Relaxed structures from a DFT study of interstitial H in amorphous In-Ga-Zn oxide (In:Ga:Zn = 1:3:6)

They can include metastable forms and reference structures, such as a clean host or a free molecule. Learned potentials proposed many of the starting structures, and made any amorphous part.

A periodic cell (Ga21HIn7O84Zn42, charge +1), relaxed in r2SCAN:
155
Lattice="12.3828 0 0 0 12.3828 0 0 0 12.3828" pbc="T T T"
O 10.683 3.945 0.202
Zn 0.272 3.889 0.279
O 0.259 1.99 0.392
O 3.761 2.934 0.547
O 2.973 5.501 0.628
O 0.705 7.569 0.566
Ga 1.093 9.386 0.735
Ga 7.76 10.112 0.738
Ga 5.082 1.69 0.773
O 11.689 9.96 0.768
O 6.866 2.142 0.934
Zn 10.483 8.426 0.937
O 9.88 6.604 1.031
Zn 11.32 11.875 0.98
O 2.437 0.039 1.121
O 9.92 0.888 1.158
Ga 5.442 8.768 1.221
Zn 7.463 3.921 1.296
Zn 4.659 6.086 1.328
Zn 7.963 0.56 1.424
Ga 1.22 1.265 1.726
O 7.22 8.373 1.747
H 10.117 1.352 1.987
Zn 2.562 4.127 1.956
Zn 10.647 4.714 2.003
O 0.244 4.953 2.048
Zn 8.137 6.554 1.984
O 6.246 5.261 2.138
Ga 0.441 6.768 2.203
O 1.992 9.724 2.236
O 7.845 11.174 2.237
O 4.827 10.203 2.412
O 4.785 1.164 2.538
Zn 3.769 11.795 2.458
O 12.345 0.119 2.553
O 8.874 4.365 2.585
O 4.699 7.606 2.563
O 1.86 2.569 2.93
O 11.432 7.76 3.055
Zn 3.302 8.757 3.335
Zn 1.131 11.092 3.295
O 8.403 1.493 3.507
Zn 6.472 1.572 3.54
O 1.703 7.193 3.479
Zn 6.411 10.731 3.466
O 3.618 4.617 3.551
O 11.041 2.814 3.699
Ga 5.472 4.806 3.747
Zn 6.428 7.747 3.731
Zn 3.719 2.313 3.76
Ga 9.205 3.109 3.92
O 8.339 6.995 3.924
O 2.597 12.109 4.024
Zn 11.446 0.935 4.103
Zn 0.483 3.249 4.269
Ga 10.107 7.397 4.282
O 5.658 3.121 4.418
Zn 2.343 5.733 4.511
Zn 0.524 8.398 4.474
O 6.444 12.313 4.635
O 0.21 10.243 4.717
O 6.547 9.315 4.857
O 10.247 12.136 4.948
O 6.004 6.068 4.987
Zn 8.347 12.337 5.004
O 3.201 9.139 5.231
O 10.33 5.921 5.344
O 0.543 1.486 5.433
O 8.446 3.722 5.434
O 9.974 8.937 5.362
Ga 10.953 10.545 5.393
Ga 2.191 0.593 5.539
O 1.119 4.522 5.585
O 3.743 1.63 5.653
In 8.08 5.756 5.762
Zn 4.943 9.518 5.947
Zn 8.116 9.275 6.042
Zn 5.283 0.32 6.097
Zn 5.034 3.051 6.28
O 2.919 6.33 6.27
O 0.301 7.722 6.322
Zn 4.834 6.293 6.504
In 11.885 5.619 6.703
O 8.387 11.149 6.71
In 2.315 8.234 6.887
Zn 7.969 2.887 7.09
O 7.845 7.554 7.072
O 5.214 11.07 7.138
O 6.282 1.789 7.152
Zn 12.268 2.083 7.152
Ga 2.379 4.672 7.191
Zn 11.046 8.501 7.23
O 11.279 10.432 7.237
O 2.151 12.325 7.293
O 4.307 4.45 7.358
O 4.877 8.05 7.369
O 7.437 4.832 7.676
O 11.376 3.695 7.787
Zn 0.629 11.121 7.75
Zn 9.941 12.039 7.833
O 9.255 1.657 7.912
O 10.601 6.793 8.037
O 1.744 2.966 8.052
Zn 7.012 11.057 8.065
O 1.13 5.631 8.201
O 11.917 0.44 8.3
Ga 6.477 7.961 8.291
O 2.103 9.781 8.299
Zn 3.745 11.21 8.364
Ga 2.487 1.38 8.525
Zn 8.832 5.967 8.612
O 4.163 0.877 8.849
Zn 5.736 4.653 8.88
Ga 5.855 1.494 8.953
Ga 10.083 2.812 9.06
O 7.145 9.424 9.164
In 0.367 4.197 9.494
O 5.98 6.67 9.551
O 9.32 11.3 9.555
O 6.679 12.326 9.624
O 9.352 4.371 9.747
Zn 11.531 7.262 9.668
O 6.26 3.011 9.817
O 11.143 9.063 9.843
O 1.724 0.751 10.115
Ga 12.264 0.794 10.101
Zn 2.653 9.297 10.149
In 9.022 9.259 10.14
O 11.603 2.524 10.19
O 8.772 7.091 10.349
O 4.074 10.748 10.298
O 4.286 4.918 10.369
Ga 8.431 0.154 10.525
O 2.762 7.447 10.534
Ga 4.42 6.736 10.628
O 9.071 1.844 10.764
Zn 7.827 3.396 10.799
O 11.941 5.845 10.77
Zn 11.825 10.311 11.053
O 1.559 4.267 11.221
Ga 5.796 11.38 11.176
Zn 7.089 6.66 11.314
O 11.496 12.157 11.379
In 9.87 5.546 11.527
O 1.514 10.209 11.49
In 2.812 12.041 11.524
Zn 1.461 6.371 11.588
Ga 3.345 4.148 11.672
O 4.787 0.363 11.93
O 7.779 4.943 12.015
O 7.607 11.861 12.017
Zn 10.634 2.072 12.077
O 5.367 7.195 12.19
O 9.176 9.411 12.218
O 6.069 9.861 12.22

A periodic cell (Ga21HIn7O84Zn42, charge +1), relaxed in HSE06:
155
Lattice="12.3828 0 0 0 12.3828 0 0 0 12.3828" pbc="T T T"
O 10.676 3.949 0.185
Zn 0.263 3.892 0.275
O 0.258 1.995 0.401
O 3.77 2.944 0.541
O 2.982 5.498 0.62
O 0.715 7.572 0.574
Ga 1.091 9.385 0.74
Ga 7.75 10.12 0.735
Ga 5.075 1.688 0.779
O 11.689 9.957 0.774
Zn 10.468 8.432 0.929
O 6.851 2.14 0.964
O 9.866 6.606 1.011
Zn 11.329 11.883 0.983
O 2.429 0.047 1.112
O 9.922 0.892 1.162
Ga 5.447 8.779 1.227
Zn 7.458 3.925 1.292
Zn 4.665 6.104 1.321
Zn 7.97 0.562 1.42
Ga 1.22 1.271 1.729
O 7.218 8.379 1.749
H 10.11 1.354 1.988
Zn 2.608 4.116 1.956
Zn 10.633 4.744 1.971
O 0.23 4.958 2.034
Zn 8.135 6.559 1.987
O 6.243 5.261 2.141
Ga 0.444 6.761 2.2
O 1.991 9.733 2.234
O 7.841 11.174 2.229
O 4.827 10.21 2.404
O 4.781 1.152 2.534
Zn 3.753 11.793 2.456
O 12.351 0.127 2.555
O 8.88 4.356 2.577
O 4.699 7.619 2.554
O 1.869 2.57 2.931
O 11.419 7.726 3.058
Zn 3.297 8.761 3.331
Zn 1.127 11.095 3.302
O 8.403 1.501 3.511
Zn 6.47 1.579 3.545
O 3.617 4.652 3.548
O 1.694 7.193 3.477
Zn 6.409 10.733 3.46
O 11.04 2.808 3.735
Ga 5.465 4.808 3.744
Zn 6.426 7.747 3.732
Zn 3.718 2.28 3.764
Ga 9.21 3.113 3.918
O 8.34 6.983 3.926
O 2.59 12.11 4.035
Zn 11.448 0.933 4.113
Zn 0.489 3.243 4.277
Ga 10.101 7.382 4.293
O 5.628 3.121 4.407
Zn 2.342 5.747 4.525
Zn 0.494 8.384 4.459
O 6.448 12.315 4.631
O 0.195 10.228 4.702
O 6.547 9.315 4.851
O 10.249 12.121 4.938
O 6.002 6.061 4.986
Zn 8.351 12.339 4.999
O 3.216 9.13 5.234
O 0.551 1.486 5.444
O 8.43 3.729 5.419
O 10.324 5.924 5.369
O 9.978 8.931 5.355
Ga 10.951 10.54 5.392
Ga 2.19 0.591 5.55
O 1.119 4.527 5.594
O 3.745 1.615 5.657
In 8.071 5.752 5.761
Zn 8.117 9.27 6.03
Zn 4.955 9.509 5.964
Zn 5.3 0.314 6.102
Zn 5.022 3.041 6.277
O 2.909 6.342 6.289
O 0.304 7.713 6.311
Zn 4.824 6.298 6.498
In 11.885 5.612 6.71
O 8.387 11.143 6.709
In 2.3 8.246 6.863
Zn 7.975 2.894 7.083
O 7.856 7.545 7.062
O 5.221 11.069 7.148
O 6.282 1.796 7.153
Zn 12.283 2.081 7.169
Ga 2.372 4.676 7.197
Zn 11.046 8.49 7.199
O 11.285 10.426 7.23
O 4.295 4.45 7.347
O 2.15 12.329 7.302
O 4.908 8.043 7.368
O 7.445 4.84 7.669
O 11.388 3.698 7.795
Zn 0.63 11.119 7.757
Zn 9.939 12.031 7.842
O 9.268 1.669 7.907
O 10.613 6.793 8.032
O 1.747 2.964 8.064
Zn 7.022 11.046 8.079
O 1.12 5.62 8.203
O 11.926 0.435 8.315
Ga 6.498 7.944 8.288
O 2.104 9.766 8.289
Zn 3.753 11.219 8.37
Ga 2.485 1.379 8.536
Zn 8.845 5.964 8.608
O 4.162 0.888 8.844
Ga 5.854 1.493 8.95
Zn 5.727 4.648 8.873
Ga 10.098 2.814 9.056
O 7.172 9.402 9.156
In 0.364 4.206 9.501
O 5.982 6.663 9.548
O 9.301 11.299 9.558
O 6.672 12.329 9.63
O 9.36 4.366 9.742
Zn 11.517 7.265 9.665
O 6.264 3.01 9.803
O 11.13 9.064 9.871
O 1.73 0.746 10.125
Ga 12.273 0.801 10.11
Zn 2.651 9.3 10.145
In 9.025 9.26 10.149
O 11.612 2.526 10.185
O 8.785 7.087 10.348
O 4.066 10.76 10.305
O 4.287 4.919 10.375
Ga 8.422 0.155 10.526
O 2.778 7.452 10.536
Ga 4.428 6.733 10.632
O 9.072 1.838 10.761
Zn 7.835 3.395 10.777
O 11.936 5.85 10.769
Zn 11.83 10.311 11.071
O 1.556 4.273 11.219
Ga 5.788 11.393 11.187
Zn 7.093 6.646 11.3
O 11.505 12.161 11.38
In 9.867 5.541 11.516
O 1.519 10.204 11.499
In 2.808 12.037 11.529
Zn 1.473 6.38 11.589
Ga 3.338 4.153 11.669
O 4.774 0.367 11.934
O 7.785 4.934 12.005
O 7.596 11.868 12.014
Zn 10.631 2.074 12.078
O 5.377 7.202 12.182
O 9.161 9.419 12.217
O 6.063 9.871 12.222

A periodic cell (Ga21HIn7O84Zn42, charge +1), relaxed in r2SCAN:
155
Lattice="12.3828 0 0 0 12.3828 0 0 0 12.3828" pbc="T T T"
Zn 0.223 3.832 0.217
O 10.667 3.85 0.268
O 3.534 2.546 0.357
O 0.413 1.972 0.596
O 0.794 7.529 0.585
Ga 5.122 1.578 0.717
O 3.058 5.343 0.746
Ga 1.122 9.357 0.748
O 11.706 9.857 0.665
O 6.858 2.158 0.835
Ga 7.736 10.093 0.751
Zn 11.061 11.667 0.832
Zn 10.451 8.415 0.886
O 9.895 6.628 1.007
O 2.49 12.334 1.12
O 9.9 0.775 1.177
Ga 5.455 8.724 1.244
Zn 7.988 0.564 1.3
Ga 2.043 1.701 1.303
Zn 7.447 3.918 1.342
Zn 4.698 6.047 1.386
H 0.036 0.824 1.807
O 7.243 8.351 1.77
O 0.3 4.961 2.017
Zn 8.244 6.499 2.068
Zn 10.767 4.321 2.154
O 6.241 5.217 2.216
Ga 0.343 6.793 2.209
O 7.795 11.213 2.206
Zn 2.274 4.479 2.277
O 1.943 9.751 2.28
O 12.143 0.068 2.386
O 4.833 10.172 2.432
O 4.795 1.19 2.508
Zn 3.808 11.773 2.521
O 8.868 4.452 2.594
O 4.697 7.592 2.594
O 2.003 2.623 2.939
O 11.393 7.807 3.049
Zn 10.453 0.918 3.153
Zn 1.1 11.294 3.195
Zn 3.29 8.776 3.327
Zn 6.484 1.577 3.532
O 8.417 1.599 3.537
O 1.649 7.173 3.477
Zn 6.423 10.726 3.472
O 10.973 2.892 3.611
O 3.599 4.713 3.708
Zn 6.444 7.758 3.739
Zn 3.769 2.384 3.821
Ga 5.45 4.845 3.83
Ga 9.132 3.243 3.994
O 8.337 7.028 3.987
O 2.627 12.103 4.044
Zn 0.438 2.968 4.322
Ga 10.117 7.424 4.316
O 5.651 3.127 4.434
Zn 0.551 8.498 4.424
Zn 2.234 5.784 4.63
O 0.211 10.33 4.603
O 6.435 12.332 4.627
O 10.123 12.106 4.663
O 6.559 9.33 4.871
O 6.006 6.099 5.062
Zn 8.293 12.281 5.09
O 3.205 9.094 5.237
O 10.326 5.916 5.336
Ga 10.96 10.646 5.278
O 9.997 8.981 5.363
O 0.609 1.469 5.532
O 8.403 3.792 5.518
Ga 2.213 0.586 5.562
O 1.081 4.457 5.607
O 3.775 1.62 5.687
In 8.07 5.828 5.847
Zn 8.139 9.279 6.043
Zn 4.944 9.483 5.954
Zn 5.28 0.319 6.106
Zn 5.042 3.055 6.321
O 0.283 7.751 6.275
O 2.884 6.324 6.36
Zn 4.801 6.297 6.557
In 11.872 5.612 6.698
O 8.402 11.147 6.747
In 2.274 8.243 6.893
O 7.831 7.606 7.122
O 11.286 10.523 7.137
O 5.221 11.056 7.121
O 6.304 1.79 7.157
Zn 12.241 2.069 7.157
Zn 7.98 2.91 7.168
Ga 2.349 4.643 7.228
Zn 11.053 8.559 7.196
O 2.192 12.305 7.33
O 4.302 4.448 7.406
O 4.868 8.059 7.412
Zn 0.628 11.154 7.726
O 11.359 3.661 7.844
O 7.449 4.856 7.753
Zn 9.975 12.031 7.861
O 9.263 1.646 7.951
O 10.574 6.809 7.997
O 1.768 2.978 8.143
Zn 7 11.022 8.061
O 1.08 5.624 8.218
O 11.942 0.453 8.339
Ga 6.455 7.963 8.349
O 2.069 9.767 8.311
Zn 3.739 11.194 8.333
Ga 2.502 1.371 8.561
Zn 8.854 5.944 8.683
O 4.178 0.854 8.866
Ga 5.866 1.471 8.95
Zn 5.732 4.635 8.927
Ga 10.086 2.773 9.14
O 7.111 9.431 9.235
In 0.344 4.173 9.504
O 5.959 6.643 9.592
Zn 11.479 7.217 9.643
O 9.343 11.277 9.554
O 6.692 12.3 9.588
O 6.279 2.982 9.818
O 9.368 4.349 9.817
O 11.15 9.044 9.756
Ga 12.301 0.795 10.131
Zn 2.696 9.212 10.11
In 9.031 9.253 10.148
O 1.764 0.748 10.171
O 4.113 10.662 10.24
O 11.61 2.506 10.302
O 8.781 7.09 10.385
Ga 8.423 0.127 10.493
O 4.343 4.827 10.528
O 2.771 7.37 10.54
Ga 4.424 6.658 10.701
O 9.051 1.818 10.766
Zn 7.806 3.378 10.847
O 11.897 5.827 10.785
Zn 11.935 10.249 10.958
Ga 5.829 11.276 11.114
O 1.54 4.304 11.246
O 11.562 12.08 11.334
Zn 7.102 6.655 11.354
Zn 1.401 6.361 11.544
O 1.578 10.129 11.481
In 2.86 11.925 11.495
In 9.867 5.5 11.611
Ga 3.296 4.078 11.768
O 4.828 0.243 11.903
O 7.583 11.814 11.964
O 7.771 4.925 12.053
Zn 10.511 1.976 12.184
O 5.373 7.157 12.242
O 9.18 9.477 12.219
O 6.065 9.799 12.226

A periodic cell (Ga21HIn7O84Zn42, charge +1), relaxed in HSE06:
155
Lattice="12.3828 0 0 0 12.3828 0 0 0 12.3828" pbc="T T T"
Zn 0.226 3.826 0.211
O 10.672 3.852 0.263
O 3.537 2.557 0.363
O 0.423 1.975 0.61
O 0.795 7.53 0.593
Ga 5.111 1.571 0.729
O 3.069 5.341 0.736
O 11.706 9.858 0.673
Ga 7.726 10.09 0.75
Ga 1.118 9.354 0.752
Zn 11.088 11.69 0.829
O 6.84 2.146 0.894
Zn 10.435 8.425 0.871
O 9.883 6.639 0.985
O 2.494 12.344 1.105
O 9.901 0.783 1.182
Ga 5.457 8.732 1.247
Zn 7.995 0.551 1.284
Ga 2.052 1.707 1.305
Zn 7.441 3.921 1.334
Zn 4.706 6.061 1.376
H 0.042 0.836 1.818
O 7.24 8.357 1.769
O 0.309 4.956 2.014
Zn 8.259 6.489 2.073
Zn 10.778 4.29 2.153
O 6.236 5.213 2.216
Ga 0.345 6.782 2.208
O 7.793 11.208 2.196
Zn 2.29 4.487 2.275
O 1.947 9.762 2.27
O 12.146 0.078 2.385
O 4.834 10.175 2.425
O 4.784 1.168 2.508
Zn 3.783 11.761 2.521
O 8.876 4.439 2.586
O 4.697 7.601 2.583
O 2.018 2.631 2.936
O 11.385 7.767 3.059
Zn 10.447 0.92 3.158
Zn 1.086 11.287 3.206
Zn 3.284 8.775 3.323
Zn 6.483 1.579 3.531
O 1.642 7.173 3.474
Zn 6.422 10.728 3.464
O 8.421 1.604 3.571
O 10.973 2.897 3.625
O 3.594 4.754 3.705
Zn 6.446 7.756 3.731
Zn 3.771 2.351 3.816
Ga 5.439 4.848 3.825
Ga 9.132 3.25 3.998
O 8.339 7.014 3.987
O 2.608 12.106 4.051
Zn 0.448 2.975 4.33
Ga 10.112 7.406 4.328
O 5.625 3.127 4.418
Zn 0.516 8.478 4.413
Zn 2.24 5.805 4.65
O 0.192 10.31 4.593
O 6.438 12.332 4.62
O 10.124 12.093 4.657
O 6.559 9.328 4.861
O 6.004 6.089 5.059
Zn 8.297 12.295 5.095
O 3.22 9.087 5.239
Ga 10.954 10.639 5.277
O 10.323 5.916 5.364
O 9.999 8.972 5.357
O 0.624 1.487 5.544
O 8.392 3.806 5.511
Ga 2.213 0.589 5.569
O 1.081 4.473 5.621
O 3.779 1.604 5.684
In 8.056 5.827 5.848
Zn 8.138 9.276 6.029
Zn 4.958 9.475 5.967
Zn 5.297 0.314 6.106
Zn 5.029 3.046 6.313
O 0.287 7.746 6.271
O 2.874 6.342 6.387
Zn 4.792 6.304 6.548
In 11.873 5.61 6.708
O 8.398 11.144 6.743
In 2.262 8.26 6.87
O 7.841 7.597 7.11
O 11.289 10.519 7.129
O 5.226 11.056 7.127
O 6.301 1.798 7.158
Zn 12.256 2.069 7.176
Zn 7.982 2.918 7.164
Ga 2.342 4.649 7.234
Zn 11.053 8.55 7.174
O 2.189 12.311 7.335
O 4.288 4.447 7.391
O 4.899 8.052 7.409
Zn 0.628 11.155 7.729
O 7.456 4.863 7.753
O 9.273 1.661 7.947
O 11.37 3.666 7.854
Zn 9.972 12.023 7.865
O 10.586 6.809 7.996
Zn 7.007 11.014 8.073
O 1.769 2.977 8.156
O 1.072 5.615 8.223
O 11.947 0.45 8.349
Ga 6.476 7.946 8.345
O 2.069 9.756 8.301
Zn 3.746 11.206 8.338
Ga 2.497 1.371 8.569
Zn 8.866 5.941 8.684
O 4.174 0.867 8.858
Ga 5.862 1.473 8.946
Zn 5.718 4.633 8.918
Ga 10.101 2.777 9.135
O 7.138 9.41 9.222
In 0.342 4.181 9.511
O 5.961 6.638 9.59
Zn 11.46 7.218 9.648
O 9.322 11.277 9.551
O 6.682 12.304 9.591
O 6.277 2.982 9.806
O 9.382 4.346 9.818
O 11.136 9.044 9.784
Ga 12.305 0.799 10.136
Zn 2.693 9.216 10.107
O 1.766 0.738 10.175
In 9.033 9.253 10.152
O 4.105 10.675 10.247
O 11.617 2.506 10.296
O 8.795 7.085 10.385
Ga 8.412 0.128 10.489
O 4.341 4.83 10.531
O 2.787 7.376 10.547
Ga 4.432 6.657 10.704
O 9.047 1.813 10.761
Zn 7.816 3.389 10.81
O 11.897 5.829 10.788
Zn 11.935 10.246 10.979
Ga 5.82 11.291 11.126
O 1.542 4.306 11.242
Zn 7.11 6.643 11.343
O 11.559 12.082 11.326
Zn 1.41 6.368 11.545
O 1.58 10.127 11.489
In 2.856 11.921 11.497
In 9.872 5.495 11.614
Ga 3.295 4.079 11.764
O 4.816 0.254 11.9
O 7.781 4.914 12.043
O 7.572 11.82 11.956
Zn 10.49 1.983 12.179
O 5.383 7.163 12.233
O 9.165 9.485 12.211
O 6.058 9.81 12.228

A periodic cell (Ga21HIn7O84Zn42, charge +1), relaxed in r2SCAN:
155
Lattice="12.3828 0 0 0 12.3828 0 0 0 12.3828" pbc="T T T"
Zn 0.267 3.872 0.196
O 10.681 3.9 0.296
O 0.278 1.973 0.38
O 0.819 7.571 0.541
Ga 5.183 1.621 0.679
Ga 1.125 9.424 0.689
O 11.675 9.878 0.692
Ga 7.821 10.041 0.697
O 6.961 2.106 0.845
O 3.191 5.072 0.773
O 9.861 6.631 1.007
Zn 10.5 8.381 0.96
Zn 11.332 11.714 1.078
O 2.446 0.05 1.174
O 10.014 0.688 1.222
Ga 5.491 8.706 1.193
Zn 8.079 0.5 1.336
Zn 7.476 3.879 1.376
Zn 4.703 6.006 1.378
O 7.281 8.322 1.721
Ga 1.201 1.247 1.753
O 0.327 4.984 1.979
Zn 8.221 6.473 2.081
Zn 2.252 4.275 2.205
Zn 10.792 4.378 2.179
O 6.271 5.206 2.219
Ga 0.417 6.818 2.179
O 7.876 11.12 2.187
O 1.885 9.671 2.295
O 4.836 10.18 2.344
Zn 3.842 11.846 2.421
O 4.799 1.316 2.488
O 12.356 0.09 2.567
O 8.887 4.442 2.625
O 4.725 7.581 2.563
O 1.811 2.541 2.979
O 11.42 7.802 3.029
Zn 10.607 0.913 3.212
Zn 3.305 8.757 3.281
Zn 6.43 10.709 3.4
Zn 1.184 11.145 3.36
Zn 6.497 1.586 3.505
O 8.444 1.564 3.543
O 1.678 7.131 3.489
O 10.992 2.89 3.612
O 3.591 4.544 3.696
Zn 6.44 7.742 3.736
Zn 3.704 2.37 3.765
Ga 5.455 4.796 3.814
Ga 9.151 3.21 4.003
O 8.346 7.042 3.993
O 2.72 12.077 4.071
Ga 10.137 7.436 4.31
Zn 0.403 2.981 4.424
O 5.766 3.131 4.473
Zn 0.599 8.425 4.49
Zn 2.248 5.69 4.581
O 6.451 12.308 4.572
O 10.15 12.064 4.654
O 6.539 9.338 4.841
O 0.265 10.254 4.764
O 6.001 6.085 5.025
Zn 8.315 12.275 5.053
O 3.156 9.079 5.197
O 10.355 5.919 5.306
Ga 10.982 10.625 5.325
O 9.999 8.976 5.386
Ga 2.225 0.584 5.561
O 0.595 1.424 5.568
O 8.525 3.78 5.567
O 1.059 4.453 5.624
O 3.767 1.662 5.654
In 8.082 5.815 5.829
Zn 4.893 9.517 5.876
Zn 5.261 0.341 6.013
Zn 8.126 9.289 6.016
Zn 5.069 3.063 6.298
O 2.861 6.306 6.311
O 0.283 7.747 6.357
Zn 4.776 6.275 6.494
In 11.868 5.624 6.708
O 8.403 11.16 6.774
In 2.311 8.236 6.926
O 6.321 1.764 7.127
O 7.778 7.622 7.089
O 5.165 11.088 7.054
Zn 12.261 2.04 7.201
Zn 7.992 2.883 7.168
Ga 2.349 4.65 7.224
O 11.271 10.543 7.186
O 4.779 8.063 7.332
Zn 11.046 8.565 7.271
O 2.219 12.332 7.34
O 4.301 4.445 7.373
O 7.411 4.844 7.721
Zn 0.648 11.15 7.754
O 11.352 3.629 7.862
Zn 9.974 11.989 7.93
O 9.22 1.589 8.039
O 10.514 6.749 7.986
Zn 6.911 11.096 7.976
O 1.774 2.991 8.12
O 1.085 5.626 8.224
Ga 6.363 7.959 8.261
O 2.085 9.793 8.322
Zn 3.745 11.222 8.349
O 11.95 0.433 8.403
Ga 2.571 1.417 8.526
Zn 8.827 5.846 8.671
O 4.228 0.889 8.897
Ga 5.918 1.492 8.93
Zn 5.692 4.649 8.921
O 6.985 9.477 9.12
Ga 10.093 2.739 9.17
In 0.341 4.177 9.502
O 5.901 6.703 9.559
O 10.916 9.001 9.648
O 6.738 12.31 9.599
Zn 11.369 7.209 9.656
O 6.326 3.004 9.796
O 9.354 4.302 9.838
O 9.491 11.255 9.755
In 8.795 9.073 10.008
Ga 0.019 0.847 10.147
O 1.838 0.832 10.138
Zn 2.651 9.406 10.201
O 11.62 2.492 10.302
O 4.143 10.792 10.257
O 4.248 4.908 10.385
O 8.668 6.986 10.366
Ga 8.42 0.139 10.524
O 2.724 7.517 10.546
Ga 4.343 6.719 10.646
O 11.854 5.834 10.772
O 9.118 1.787 10.864
Zn 7.824 3.312 10.9
Zn 10.894 10.338 11.062
Ga 5.853 11.202 11.136
O 1.56 4.386 11.22
Zn 6.998 6.552 11.346
Zn 1.35 6.419 11.438
H 0.554 11.291 11.435
O 12.056 11.868 11.362
Ga 3.343 3.98 11.647
In 9.826 5.485 11.625
O 1.695 10.39 11.6
In 3.02 12.283 11.576
O 7.642 11.757 11.982
O 3.78 2.317 12.127
O 7.744 4.884 12.074
O 9.268 9.433 12.073
O 6.204 9.653 12.108
O 5.299 7.12 12.223
Zn 10.595 2.01 12.313
O 4.981 12.35 12.28

A periodic cell (Ga21HIn7O84Zn42, charge +1), relaxed in HSE06:
155
Lattice="12.3828 0 0 0 12.3828 0 0 0 12.3828" pbc="T T T"
Zn 0.257 3.83 0.175
O 10.675 3.889 0.289
O 0.264 1.926 0.36
O 3.809 2.902 0.545
O 2.979 5.475 0.642
O 0.704 7.578 0.558
Ga 1.066 9.4 0.704
O 11.633 9.899 0.706
Ga 7.776 10.069 0.691
Ga 5.104 1.66 0.833
Zn 10.466 8.388 0.918
O 9.814 6.652 0.956
O 2.494 0.074 1.137
O 6.891 2.077 1.136
Zn 11.328 11.738 1.096
O 10.01 0.703 1.241
Ga 5.475 8.751 1.205
Zn 4.655 6.072 1.346
Zn 8.088 0.501 1.365
Zn 7.469 3.894 1.351
Ga 1.221 1.24 1.732
O 7.263 8.354 1.691
Zn 2.415 4.194 2.022
O 0.344 4.929 1.954
Zn 8.208 6.482 2.058
Zn 10.805 4.33 2.174
O 6.238 5.243 2.155
Ga 0.41 6.747 2.175
O 7.887 11.118 2.186
O 1.909 9.714 2.251
O 4.854 10.204 2.345
Zn 3.761 11.777 2.506
O 12.376 0.099 2.561
O 4.78 1.137 2.58
O 8.891 4.426 2.615
O 4.714 7.614 2.555
O 1.837 2.538 2.941
O 11.407 7.703 3.054
Zn 10.615 0.916 3.245
Zn 3.243 8.711 3.282
Zn 6.44 10.726 3.41
Zn 1.129 11.116 3.383
Zn 6.532 1.567 3.491
O 1.671 7.128 3.466
O 8.496 1.545 3.633
O 11.003 2.897 3.627
O 3.603 4.578 3.576
Zn 3.716 2.328 3.742
Zn 6.428 7.744 3.722
Ga 5.457 4.792 3.752
Ga 9.162 3.216 4.005
O 8.332 7.02 3.971
O 2.654 12.027 4.12
Ga 10.11 7.396 4.323
Zn 0.445 2.98 4.387
O 5.716 3.118 4.406
Zn 2.267 5.663 4.528
Zn 0.509 8.346 4.47
O 6.489 12.303 4.597
O 0.225 10.178 4.744
O 10.182 12.036 4.669
O 6.55 9.328 4.834
O 5.995 6.055 4.991
Zn 8.351 12.303 5.087
O 3.183 9.066 5.193
Ga 10.973 10.59 5.342
O 10.323 5.913 5.361
O 10 8.942 5.394
O 8.479 3.787 5.542
Ga 2.22 0.585 5.583
O 0.61 1.445 5.568
O 3.771 1.635 5.643
O 1.071 4.455 5.606
In 8.055 5.802 5.817
Zn 4.913 9.5 5.884
Zn 5.282 0.328 6.018
Zn 8.129 9.278 6.006
Zn 5.07 3.045 6.261
O 2.861 6.298 6.271
O 0.284 7.712 6.348
Zn 4.77 6.267 6.46
In 11.875 5.606 6.711
O 8.424 11.144 6.785
In 2.299 8.222 6.869
O 6.332 1.779 7.12
O 7.799 7.588 7.066
O 5.179 11.071 7.062
Zn 12.298 2.037 7.216
Zn 8.008 2.885 7.159
Ga 2.35 4.642 7.189
O 11.281 10.518 7.198
O 4.3 4.435 7.341
O 4.816 8.033 7.318
Zn 11.051 8.532 7.259
O 2.204 12.327 7.359
O 7.435 4.842 7.725
Zn 0.649 11.137 7.772
O 11.387 3.638 7.857
Zn 9.986 11.976 7.948
O 9.253 1.604 8.03
O 10.568 6.745 8.022
Zn 6.925 11.065 7.983
O 1.786 2.978 8.114
O 1.103 5.612 8.198
Ga 6.393 7.924 8.241
O 2.096 9.754 8.293
Zn 3.749 11.215 8.342
O 11.98 0.431 8.436
Ga 2.57 1.408 8.544
Zn 8.862 5.856 8.656
O 4.237 0.877 8.819
Ga 5.916 1.484 8.914
Zn 5.696 4.639 8.891
Ga 10.143 2.75 9.14
O 7.034 9.428 9.091
In 0.373 4.201 9.501
O 5.924 6.68 9.54
O 6.743 12.308 9.578
Zn 11.433 7.203 9.691
O 10.918 8.985 9.705
O 6.3 2.991 9.792
O 9.392 4.302 9.813
O 9.476 11.262 9.77
In 8.813 9.042 10.007
Ga 0.056 0.876 10.174
O 1.879 0.854 10.19
Zn 2.629 9.339 10.161
O 11.64 2.508 10.287
O 4.123 10.771 10.272
O 4.297 4.91 10.41
O 8.69 6.967 10.366
Ga 8.41 0.149 10.525
Ga 4.388 6.735 10.639
O 2.751 7.478 10.553
Zn 7.855 3.345 10.791
O 11.905 5.81 10.799
O 9.111 1.791 10.861
Zn 10.856 10.363 11.069
O 1.583 4.279 11.205
Ga 5.824 11.343 11.159
Zn 7.025 6.524 11.342
H 0.5 11.278 11.419
O 12.05 11.872 11.352
In 9.859 5.471 11.611
Zn 1.48 6.365 11.612
O 1.653 10.306 11.579
In 2.945 12.081 11.564
Ga 3.36 4.124 11.712
O 4.889 0.36 11.942
O 7.77 4.845 12.041
O 7.587 11.835 11.993
O 9.213 9.47 12.058
O 5.349 7.164 12.196
O 6.11 9.797 12.156
Zn 10.568 2.005 12.308
